Relaxed crystal structures

CdCrF6 (R-3), relaxed in r2SCAN:
{"group": "R-3", "cell": {"a": 5.118, "c": 14.08}, "sites": [["Cd", "3a", 0, 0, 0], ["Cr", "3b", 0, 0, 0.5], ["F", "18f", -0.0015, 0.2896, 0.4247]]}

ScVF6 (Fm-3m), relaxed in r2SCAN:
{"group": "Fm-3m", "cell": {"a": 7.892}, "sites": [["Sc", "4a", 0, 0, 0], ["V", "4b", 0.5, 0.5, 0.5], ["F", "24e", 0.2551, 0, 0]]}

AlCrF6 (Imma), relaxed in r2SCAN:
{"group": "Imma", "cell": {"a": 7.101, "b": 6.888, "c": 9.903}, "sites": [["Al", "4a", 0, 0, 0], ["Cr", "4c", 0.25, 0.25, 0.25], ["F", "4e", 0, 0.25, 0.9462], ["F", "4e", 0, 0.25, 0.3211], ["F", "16j", 0.18, 0.0545, 0.1231]]}
